Relaxed structures from a DFT study of interstitial O near the interface of amorphous HfO2 on amorphous In3GaZn2O8

They can include metastable forms and reference structures, such as a clean host or a free molecule. Learned potentials proposed many of the starting structures, and made any amorphous part.

A periodic cell (Ga10Hf40In30O161Zn20, charge -1, net moment 1 μB), relaxed in r2SCAN:
261
Lattice="11 0 0 0 11 0 0 0 26.6804" pbc="T T T"
O 7.925 0.965 -0.001
O 4.352 5.718 0.329
In 1.728 9.248 0.258
O 5.068 0.002 0.522
Ga 0.862 4.08 0.731
O 3.473 8.25 0.736
In 9.643 1.835 0.948
O 10.522 5.389 0.908
Zn 5.079 1.879 1.063
O 0.402 7.791 1.135
O 7.003 5.304 1.439
Zn 6.917 7.402 1.428
O 7.419 9.64 1.485
O 8.864 7.34 1.611
In 9.63 9.389 1.796
O 0.592 2.613 1.911
O 0.722 10.206 1.916
In 1.888 0.948 1.993
O 1.946 5.041 1.991
In 4.867 9.501 1.965
In 3.665 6.492 2.104
Zn 7.229 0.417 2.253
In 8.889 5.257 2.332
O 3.576 2.161 2.404
Ga 0.736 6.452 2.401
O 9.245 0.403 2.484
O 6.414 2.268 2.521
Zn 5.934 4.117 2.47
O 9.139 3.191 2.755
O 5.385 7.602 2.768
O 3.139 10.406 2.958
Zn 3.028 3.789 3.304
O 2.124 7.324 3.297
O 4.597 5.013 3.477
O 5.804 10.705 3.544
O 10.519 5.899 3.666
In 1.562 9.233 3.738
Zn 4.277 0.872 3.811
O 10.284 9.084 3.896
Zn 7.756 2.409 3.97
In 10.988 3.401 3.973
O 7.891 5.62 4.229
O 0.69 1.288 4.256
In 9.96 0.121 4.526
In 5.765 6.579 4.67
In 9.242 7.368 4.66
O 1.861 3.905 4.814
O 7.284 8.091 4.878
O 8.024 0.682 4.963
In 6.646 9.941 5.334
O 3.508 1.355 5.457
O 9.789 3.663 5.633
O 7.048 3.081 5.67
O 3.848 6.893 5.729
Ga 8.073 4.643 5.842
O 1.853 9.19 5.805
In 1.546 1.273 6.217
In 2.604 5.25 6.233
O 4.736 9.695 6.336
O 6.301 5.487 6.353
O 10.702 0.061 6.527
O 9.885 7.962 6.537
Ga 3.373 8.437 6.6
Ga 4.25 0.41 6.873
Zn 5.482 3.582 6.859
In 7.616 1.429 6.985
Zn 0.307 9.185 6.989
O 7.449 10.356 7.221
O 5.549 1.569 7.401
O 8.796 5.34 7.424
O 0.985 5.57 7.442
O 3.801 4.198 7.51
In 10.548 4.009 7.67
O 2.705 0.322 7.837
O 0.858 2.318 7.918
Ga 9.103 7.09 7.916
O 9.088 2.331 8.072
Zn 6.413 6.032 8.174
O 2.915 8.084 8.392
In 10.318 0.584 8.568
O 7.506 7.578 8.711
O 6.335 4.049 8.772
O 0.493 9.74 8.889
Zn 1.36 6.708 8.989
In 7.014 9.646 9.112
O 10.351 7.037 9.268
Zn 5.413 1.316 9.419
Zn 2.069 2.054 9.406
In 2.611 9.926 9.47
In 4.329 4.435 9.565
O 4.968 10.391 9.557
O 7.283 1.234 9.691
O 9.036 10.049 9.724
In 8.02 3.368 9.755
O 10.034 4.265 9.79
O 5.317 6.378 9.796
O 3.975 2.431 9.896
O 2.633 5.626 10.174
Ga 10.461 8.795 10.307
O 10.433 1.233 10.511
O 2.262 0.527 10.73
In 3.704 7.322 10.709
Ga 9.758 5.934 10.78
O 1.219 7.878 10.777
O 7.969 5.253 11.13
In 8.532 0.598 11.24
O 1.62 3.016 11.171
In 6.944 7.032 11.173
O 6.567 9.063 11.181
O 9.126 7.691 11.339
O 3.436 9.182 11.442
In 10.589 3.059 11.636
Ga 5.066 10.123 11.551
O 8.485 2.718 11.771
Zn 0.733 0.37 11.871
In 3.553 1.933 11.956
O 4.002 4.077 12.078
In 1.996 4.842 12.077
O 10.744 9.695 12.096
O 5.408 0.858 12.237
O 10.817 5.258 12.178
O 5.071 6.814 12.47
In 1.203 8.311 12.829
Zn 8.043 4.248 12.909
O 8.085 10.734 13.016
O 10.768 1.505 13.157
Ga 4.917 5.135 13.24
In 8.943 8.768 13.185
O 2.133 6.463 13.448
O 2.533 0.999 13.54
O 7.559 7.171 13.605
O 5.001 9.79 13.575
O 6.355 4.146 13.739
O 1.159 3.877 13.933
Zn 5.841 8.037 13.89
O 10.524 7.551 13.972
Hf 6.342 0.222 14.251
Zn 3.274 10.369 14.316
O 9.202 4.632 14.415
Hf 0.04 5.628 14.395
Zn 9.726 0.703 14.651
Hf 1.138 2.023 14.711
O 2.168 8.749 14.685
O 7.195 9.282 14.916
O 4.247 5.246 14.976
O 5.223 1.864 15.107
O 8.038 0.509 15.438
Zn 8.243 6.559 15.351
Hf 3.069 6.941 15.364
O 0.414 10.925 15.366
O 4.858 7.877 15.582
O 10.387 2.413 15.688
Hf 5.796 3.836 15.714
O 1.493 5.802 15.948
O 2.428 2.387 16.241
O 3.043 10.752 16.248
O 6.921 5.418 16.342
O 10.014 5.943 16.258
O 5.72 10.775 16.27
O 7.492 2.826 16.395
Hf 9.267 3.89 16.438
Hf 1.334 9.727 16.637
Hf 6.079 8.86 16.85
Hf 4.303 1.19 16.89
O 7.81 7.773 16.996
O 4.675 3.4 17.318
O 2.484 7.84 17.274
Hf 7.792 0.972 17.372
O 10.794 8.3 17.383
O 0.105 4.113 17.639
Hf 0.62 6.429 17.689
O 9.46 10.696 17.703
Hf 2.007 3.339 17.921
O 8.605 4.651 18.245
O 9.228 2.088 18.311
Hf 7.113 6.022 18.298
O 5.335 7.645 18.31
Hf 9.05 8.806 18.346
O 5.98 1.304 18.357
O 7.171 9.964 18.413
O 1.287 10.654 18.455
O 3.382 1.975 18.721
O 2.181 5.204 18.73
O 4.122 10.254 18.747
O 0.888 2.121 19.087
Hf 10.514 0.559 19.247
O 5.883 4.93 19.28
Hf 3.618 8.241 19.301
Hf 5.256 3.058 19.427
Hf 10.063 3.671 19.467
O 10.672 5.887 19.53
O 8.324 7.203 19.511
O 1.47 7.742 19.732
Hf 2.613 0.55 19.982
O 10.024 9.463 20.012
Hf 5.879 10.679 19.97
O 6.87 2.602 20.494
Hf 1.545 5.812 20.628
O 3.63 6.65 20.632
O 9.886 1.93 20.748
O 4.625 1.077 20.756
O 8.774 4.518 20.789
O 2.717 9.64 20.835
O 5.102 9.031 20.881
O 0.706 0.157 20.973
O 0.563 3.98 21.011
O 4.286 3.721 21.12
Hf 9.289 6.383 21.147
Hf 0.711 9.066 21.22
O 7.349 10.677 21.318
O 2.379 1.862 21.651
O 0.098 6.98 21.909
Hf 0.437 2.122 22.037
Hf 7.496 3.544 22.044
O 8.041 7.653 22.119
Hf 4.397 5.515 22.163
O 6.41 5.259 22.366
O 2.28 5.655 22.526
Hf 4.177 2.143 22.61
Hf 3.91 9.117 22.573
Hf 8.191 9.582 22.654
O 10.206 9.43 22.801
O 1.954 8.555 22.886
O 4.219 0.007 23.115
O 8.825 5.377 23.132
O 6.202 2.385 23.27
O 8.875 2.626 23.326
O 4.821 7.369 23.289
O 4.047 4.067 23.595
O 0.641 0.652 23.727
O 0.463 3.226 23.788
Hf 7.239 6.635 23.809
Hf 1.351 6.854 23.83
O 7.243 8.702 24.259
O 8.611 10.952 24.269
O 3.232 1.835 24.539
Hf 9.755 4.171 24.525
Hf 7.513 1.742 24.717
Hf 10.503 10.255 24.689
O 6.135 0.212 24.941
O 10.914 5.901 24.907
O 3.737 9.192 24.881
O 5.756 5.78 25.003
O 2.804 6.29 25.062
Hf 4.133 0.115 25.247
Hf 1.201 1.883 25.263
O 0.562 8.494 25.255
O 8.361 6.362 25.525
O 8.098 3.526 25.559
Hf 3.9 4.296 25.564
Hf 4.48 7.373 25.595
Hf 7.278 9.896 26.08
O 10.853 0.57 26.204
O 10.641 3.119 26.189
O 9.286 9.165 26.23
O 5.342 3.118 26.308
O 2.204 3.505 26.276
Zn 6.79 4.721 26.305
Hf 10.028 7.117 26.351
O 2.394 0.314 26.509
O 6.04 8.285 26.562

A periodic cell (Ga10Hf40In30O161Zn20), relaxed in r2SCAN:
261
Lattice="11 0 0 0 11 0 0 0 26.6804" pbc="T T T"
O 7.92 0.961 0
O 4.345 5.716 0.333
In 1.723 9.247 0.261
O 5.064 10.997 0.524
Ga 0.857 4.076 0.733
O 3.468 8.248 0.741
In 9.64 1.83 0.947
O 10.519 5.387 0.911
Zn 5.069 1.875 1.059
O 0.397 7.788 1.138
O 6.995 5.301 1.441
Zn 6.913 7.4 1.429
O 7.418 9.634 1.485
O 8.86 7.336 1.617
In 9.629 9.385 1.797
O 0.583 2.61 1.911
O 0.721 10.203 1.923
In 1.883 0.947 1.997
O 1.94 5.033 2.001
In 4.862 9.498 1.97
In 3.66 6.489 2.11
Zn 7.225 0.414 2.242
In 8.882 5.254 2.331
O 3.57 2.162 2.403
Ga 0.731 6.448 2.402
O 9.242 0.4 2.484
O 6.402 2.262 2.523
Zn 5.921 4.112 2.464
O 9.134 3.19 2.762
O 5.382 7.599 2.773
O 3.139 10.407 2.966
Zn 3.02 3.785 3.309
O 2.119 7.316 3.306
O 4.592 5.008 3.486
O 5.808 10.701 3.546
O 10.516 5.888 3.67
In 1.566 9.228 3.742
Zn 4.285 0.877 3.802
O 10.286 9.083 3.902
Zn 7.747 2.402 3.961
In 10.982 3.409 3.97
O 7.889 5.619 4.236
O 0.692 1.296 4.252
In 9.967 0.124 4.52
In 5.767 6.571 4.669
In 9.242 7.368 4.659
O 1.859 3.883 4.834
O 7.281 8.08 4.906
O 8.029 0.68 4.961
In 6.649 9.938 5.333
O 3.523 1.371 5.453
O 9.79 3.661 5.646
O 7.051 3.08 5.671
O 3.857 6.886 5.743
Ga 8.082 4.64 5.841
O 1.863 9.184 5.814
In 1.556 1.309 6.203
In 2.612 5.244 6.232
O 4.742 9.702 6.348
O 6.297 5.474 6.363
O 10.714 0.076 6.526
O 9.883 7.967 6.539
Ga 3.385 8.435 6.603
Ga 4.257 0.421 6.863
Zn 5.49 3.581 6.853
In 7.635 1.429 6.968
Zn 0.305 9.194 6.974
O 7.458 10.36 7.222
O 5.564 1.573 7.409
O 8.789 5.345 7.431
O 0.992 5.569 7.443
O 3.809 4.188 7.514
In 10.549 4.014 7.671
O 2.716 0.355 7.839
O 0.86 2.328 7.922
Ga 9.102 7.098 7.916
O 9.084 2.325 8.093
Zn 6.431 6.027 8.178
O 2.943 8.084 8.41
In 10.342 0.593 8.567
O 7.509 7.583 8.734
O 6.342 4.044 8.782
O 0.51 9.74 8.882
Zn 1.355 6.699 8.986
In 7.038 9.671 9.118
O 10.352 7.042 9.268
Zn 5.427 1.32 9.413
Zn 2.088 2.056 9.396
In 2.62 9.944 9.449
In 4.34 4.431 9.57
O 4.977 10.392 9.561
O 7.287 1.209 9.729
O 9.062 10.056 9.732
In 8.027 3.364 9.762
O 10.046 4.266 9.792
O 5.33 6.373 9.809
O 3.992 2.428 9.91
O 2.641 5.621 10.165
Ga 10.485 8.802 10.3
O 10.467 1.236 10.519
In 3.697 7.34 10.649
O 2.279 0.532 10.725
Ga 9.769 5.934 10.778
O 1.229 7.86 10.77
O 7.98 5.259 11.126
In 6.963 7.047 11.144
O 1.641 3.016 11.182
O 6.596 9.087 11.2
In 8.572 0.594 11.258
O 9.141 7.696 11.339
O 3.435 9.18 11.433
Ga 5.066 10.116 11.527
In 10.604 3.071 11.634
O 8.502 2.719 11.772
Zn 0.769 0.388 11.889
In 3.554 1.951 11.961
O 4.021 4.102 12.072
In 2.009 4.853 12.075
O 10.777 9.702 12.086
O 10.829 5.262 12.176
O 5.396 0.839 12.266
O 5.106 6.862 12.489
In 1.22 8.306 12.821
Zn 8.049 4.254 12.904
O 8.145 10.748 13.057
O 10.762 1.503 13.155
Ga 4.938 5.167 13.234
In 8.966 8.766 13.177
O 2.504 0.98 13.514
O 2.135 6.46 13.453
O 7.584 7.154 13.597
O 4.984 9.794 13.559
O 6.36 4.151 13.731
O 1.153 3.867 13.93
Zn 5.899 8.074 13.879
O 10.536 7.555 13.968
Hf 6.338 0.232 14.269
Zn 3.261 10.371 14.319
O 9.209 4.627 14.412
Hf 0.047 5.628 14.395
Zn 9.708 0.676 14.629
Hf 1.129 2.017 14.72
O 2.168 8.75 14.681
O 7.104 9.293 14.882
O 4.247 5.244 14.968
O 5.207 1.873 15.098
Zn 8.245 6.557 15.358
Hf 3.067 6.945 15.364
O 0.394 10.922 15.358
O 8.022 0.548 15.453
O 4.856 7.873 15.561
O 10.367 2.405 15.672
Hf 5.771 3.844 15.7
O 1.489 5.8 15.949
O 2.418 2.398 16.237
O 3.019 10.77 16.236
O 6.921 5.407 16.335
O 10.009 5.946 16.257
O 5.693 10.787 16.266
O 7.484 2.817 16.387
Hf 9.262 3.898 16.439
Hf 1.321 9.723 16.642
Hf 6.055 8.87 16.841
Hf 4.29 1.197 16.896
O 7.793 7.79 16.97
O 4.678 3.394 17.317
O 2.475 7.847 17.264
Hf 7.784 0.973 17.404
O 10.784 8.303 17.377
O 0.091 4.105 17.631
Hf 0.619 6.435 17.693
O 9.451 10.698 17.702
Hf 1.992 3.34 17.927
O 8.585 4.647 18.236
O 9.218 2.091 18.313
Hf 7.077 6.041 18.294
O 5.336 7.625 18.298
Hf 9.039 8.805 18.34
O 5.969 1.303 18.363
O 7.161 9.968 18.404
O 1.279 10.654 18.45
O 3.37 1.972 18.718
O 2.17 5.202 18.725
O 4.125 10.239 18.726
O 0.876 2.118 19.085
Hf 10.508 0.554 19.254
O 5.879 4.925 19.279
Hf 3.613 8.232 19.309
Hf 5.246 3.053 19.438
Hf 10.058 3.67 19.474
O 10.659 5.882 19.52
O 8.311 7.197 19.495
O 1.465 7.734 19.72
Hf 2.603 0.549 19.989
O 10.017 9.457 20.003
Hf 5.867 10.671 19.973
O 6.863 2.598 20.493
Hf 1.537 5.807 20.633
O 3.623 6.636 20.628
O 9.879 1.927 20.748
O 4.611 1.069 20.751
O 8.76 4.516 20.78
O 2.709 9.634 20.824
O 5.087 9.019 20.871
O 0.697 0.151 20.972
O 0.554 3.978 21.007
O 4.278 3.717 21.124
Hf 9.277 6.38 21.146
Hf 0.702 9.059 21.218
O 7.342 10.665 21.31
O 2.369 1.858 21.65
O 0.09 6.976 21.897
Hf 0.427 2.116 22.046
Hf 7.491 3.541 22.048
O 8.03 7.649 22.112
Hf 4.389 5.511 22.174
O 6.402 5.253 22.369
O 2.27 5.654 22.527
Hf 4.169 2.139 22.618
Hf 3.9 9.112 22.578
Hf 8.185 9.577 22.655
O 10.199 9.424 22.796
O 1.946 8.551 22.879
O 4.214 0.002 23.112
O 8.821 5.374 23.123
O 6.196 2.378 23.267
O 8.871 2.623 23.325
O 4.812 7.366 23.284
O 4.039 4.061 23.598
O 0.632 0.65 23.725
O 0.458 3.225 23.789
Hf 7.234 6.629 23.811
Hf 1.347 6.851 23.837
O 7.24 8.694 24.258
O 8.606 10.947 24.268
O 3.226 1.828 24.539
Hf 9.748 4.17 24.528
Hf 7.508 1.737 24.717
Hf 10.498 10.25 24.689
O 6.13 0.206 24.941
O 10.909 5.898 24.907
O 3.729 9.187 24.878
O 5.749 5.78 25.003
O 2.799 6.287 25.062
Hf 4.127 0.109 25.249
Hf 1.196 1.879 25.265
O 0.56 8.489 25.255
O 8.36 6.35 25.523
O 8.089 3.522 25.555
Hf 3.893 4.295 25.569
Hf 4.475 7.371 25.601
Hf 7.274 9.891 26.081
O 10.849 0.563 26.203
O 10.634 3.116 26.188
O 9.282 9.159 26.229
O 5.337 3.117 26.31
O 2.198 3.5 26.278
Zn 6.783 4.715 26.306
Hf 10.024 7.112 26.353
O 2.389 0.311 26.511
O 6.037 8.282 26.562

A periodic cell (Ga10Hf40In30O161Zn20), relaxed in r2SCAN:
261
Lattice="11 0 0 0 11 0 0 0 26.6804" pbc="T T T"
O 4.349 5.736 0.333
In 1.725 9.252 0.266
O 5.065 0.012 0.514
Ga 0.847 4.087 0.741
O 3.474 8.259 0.724
O 10.51 5.393 0.909
In 9.63 1.84 0.953
Zn 5.064 1.88 1.079
O 0.403 7.789 1.129
O 7.005 5.304 1.429
Zn 6.908 7.393 1.424
O 7.415 9.654 1.478
O 8.855 7.343 1.587
In 9.612 9.391 1.792
O 0.585 2.619 1.913
O 0.698 10.218 1.899
In 1.877 0.958 1.99
O 1.943 5.057 1.979
In 4.861 9.508 1.955
In 3.657 6.507 2.11
Zn 7.219 0.426 2.261
In 8.884 5.266 2.339
O 3.568 2.165 2.411
Ga 0.732 6.457 2.405
O 9.232 0.409 2.473
O 6.425 2.282 2.5
Zn 5.922 4.125 2.455
O 9.142 3.2 2.76
O 5.384 7.612 2.754
O 3.126 10.412 2.928
Zn 3.027 3.8 3.295
O 2.114 7.342 3.296
O 4.597 5.024 3.468
O 5.782 10.719 3.525
O 10.508 5.922 3.663
In 1.531 9.252 3.699
Zn 4.242 0.863 3.822
O 10.261 9.092 3.885
Zn 7.743 2.444 3.961
In 10.991 3.395 3.979
O 7.889 5.628 4.235
O 0.682 1.285 4.253
In 9.939 0.131 4.509
In 5.769 6.591 4.654
In 9.236 7.38 4.663
O 1.852 3.955 4.785
O 8 0.702 4.93
O 7.282 8.107 4.856
In 6.632 9.953 5.303
O 3.485 1.357 5.468
O 9.796 3.691 5.636
O 7.049 3.108 5.671
O 3.837 6.932 5.659
O 1.84 9.313 5.751
Ga 8.082 4.663 5.857
In 1.531 1.173 6.219
In 2.6 5.295 6.197
O 4.738 9.725 6.313
O 6.309 5.525 6.354
O 10.653 0.049 6.509
O 9.893 7.939 6.547
Ga 3.349 8.485 6.512
Zn 5.48 3.602 6.845
Ga 4.243 0.425 6.883
In 7.614 1.432 6.949
Zn 0.312 9.178 6.972
O 7.461 10.358 7.179
O 5.55 1.584 7.39
O 3.804 4.249 7.474
O 8.801 5.32 7.465
O 1.008 5.576 7.456
In 10.598 4.005 7.648
O 2.719 0.314 7.881
O 0.854 2.275 7.91
Ga 9.124 7.071 7.934
O 9.087 2.337 8.042
Zn 6.349 6.076 8.162
O 2.838 8.109 8.246
In 10.316 0.589 8.552
O 7.51 7.594 8.72
O 6.306 4.078 8.759
O 0.495 9.775 8.849
Zn 1.468 6.749 8.97
In 7.01 9.727 9.078
O 10.385 7.051 9.286
Zn 5.401 1.341 9.404
Zn 2.121 1.95 9.352
In 4.294 4.48 9.525
In 2.637 9.807 9.504
O 7.278 1.176 9.629
In 8.038 3.389 9.647
O 4.946 10.405 9.58
O 9.05 10.031 9.722
O 10.082 4.251 9.772
O 5.262 6.444 9.814
O 3.974 2.466 9.879
O 2.646 5.662 10.222
Ga 10.509 8.817 10.253
O 10.418 1.22 10.506
O 2.314 0.462 10.732
O 1.325 8.026 10.688
Ga 9.799 5.918 10.76
In 7.015 7.118 10.941
O 7.973 5.284 10.973
In 3.778 7.187 11.129
In 8.503 0.587 11.215
O 1.644 2.964 11.191
O 6.637 9.139 11.159
O 9.141 7.658 11.372
In 10.585 3.053 11.583
O 3.539 9.156 11.586
Ga 5.13 10.16 11.553
O 8.463 2.729 11.675
Zn 0.758 0.415 11.836
In 3.559 1.943 11.927
O 4.051 4.1 12.092
In 2.023 4.802 12.093
O 10.879 5.249 12.149
O 10.817 9.711 12.056
O 5.437 0.92 12.212
O 5.471 6.761 12.554
Zn 7.8 4.233 12.659
In 1.384 8.376 12.765
O 8.091 10.782 13.034
O 10.811 1.536 13.146
O 2.657 6.612 13.146
In 9.167 8.838 13.121
Ga 4.941 5.129 13.296
O 2.6 1.022 13.565
O 5.178 9.891 13.663
O 6.345 4.069 13.805
O 8.792 5.531 13.922
O 10.773 7.562 13.875
O 1.23 3.962 13.959
Zn 5.863 8.09 13.962
Hf 6.375 0.419 14.218
Hf 10.93 5.621 14.347
O 7.716 8.092 14.3
Zn 3.368 10.403 14.337
O 9.31 4.181 14.37
Zn 9.776 0.716 14.658
Hf 1.178 2.071 14.677
O 2.264 8.783 14.67
O 4.301 5.303 15.035
O 5.204 1.915 15.107
O 8.083 0.454 15.411
Hf 3.138 7.013 15.36
O 0.471 10.923 15.364
Zn 8.216 6.744 15.546
O 10.439 2.406 15.684
O 4.906 7.978 15.669
Hf 5.811 3.883 15.789
O 1.447 5.963 15.794
O 2.451 2.375 16.233
O 9.95 5.854 16.216
O 5.869 10.756 16.192
O 3.105 10.72 16.297
O 7.462 2.795 16.435
O 6.954 5.425 16.401
Hf 9.264 3.807 16.538
Hf 1.353 9.734 16.655
Hf 4.349 1.183 16.859
O 7.638 7.897 17.116
Hf 5.828 8.921 17.201
Hf 7.791 0.899 17.331
O 2.507 7.824 17.289
O 4.636 3.402 17.358
O 10.786 8.25 17.371
O 0.161 4.105 17.623
Hf 0.636 6.384 17.641
O 9.49 10.677 17.677
Hf 2.057 3.307 17.925
O 9.274 2.096 18.232
O 5.949 1.264 18.333
O 8.635 4.652 18.279
Hf 7.085 6.022 18.364
O 5.299 7.381 18.43
Hf 9.05 8.796 18.355
O 4.5 9.899 18.521
O 7.236 10.019 18.528
O 1.291 10.658 18.47
O 3.376 1.86 18.682
O 2.194 5.198 18.704
O 0.92 2.127 19.137
Hf 10.505 0.559 19.23
O 5.974 4.816 19.356
Hf 3.6 8.146 19.354
Hf 5.251 2.993 19.451
Hf 10.082 3.676 19.477
O 10.69 5.867 19.521
O 8.353 7.184 19.524
O 1.49 7.724 19.752
O 10.021 9.481 20.011
Hf 5.912 10.693 20.041
Hf 2.514 0.662 20.096
O 6.845 2.447 20.512
Hf 1.541 5.787 20.64
O 4.533 1.036 20.736
O 9.844 1.933 20.713
O 3.629 6.58 20.653
O 2.733 9.7 20.737
O 8.755 4.489 20.782
O 5.101 9.036 20.917
O 0.65 0.175 21.011
O 0.523 3.983 21.049
O 4.285 3.684 21.138
Hf 9.304 6.35 21.163
Hf 0.713 9.07 21.201
O 7.349 10.668 21.387
O 2.312 1.911 21.724
O 0.111 6.98 21.896
Hf 7.49 3.485 22.01
Hf 0.334 2.13 22.092
O 8.039 7.62 22.109
Hf 4.403 5.492 22.209
O 6.417 5.208 22.384
O 2.27 5.642 22.539
Hf 3.918 9.129 22.591
Hf 4.16 2.145 22.654
Hf 8.215 9.535 22.672
O 1.973 8.562 22.829
O 10.229 9.403 22.806
O 4.204 0.027 23.117
O 8.857 5.378 23.111
O 6.194 2.359 23.265
O 8.903 2.611 23.287
O 4.811 7.362 23.279
O 4.042 4.053 23.621
O 0.617 0.668 23.732
O 0.449 3.245 23.817
Hf 7.258 6.596 23.812
Hf 1.357 6.866 23.831
O 7.27 8.66 24.27
O 8.622 10.926 24.262
Hf 9.74 4.197 24.543
O 3.223 1.835 24.559
Hf 7.529 1.708 24.693
Hf 10.513 10.248 24.699
O 6.138 0.191 24.927
O 10.933 5.907 24.908
O 3.75 9.195 24.861
O 5.758 5.784 25.003
O 2.807 6.298 25.058
O 0.589 8.502 25.244
Hf 4.131 0.116 25.262
Hf 1.187 1.89 25.278
O 8.065 3.51 25.507
O 8.393 6.29 25.512
Hf 3.877 4.31 25.594
Hf 4.489 7.377 25.595
Hf 7.285 9.891 26.08
O 10.847 0.57 26.207
O 10.616 3.124 26.2
O 9.293 9.153 26.221
O 5.313 3.139 26.341
O 2.185 3.506 26.286
Zn 6.776 4.691 26.306
Hf 10.032 7.112 26.357
O 2.387 0.311 26.508
O 6.042 8.29 26.56
O 7.931 0.963 26.652
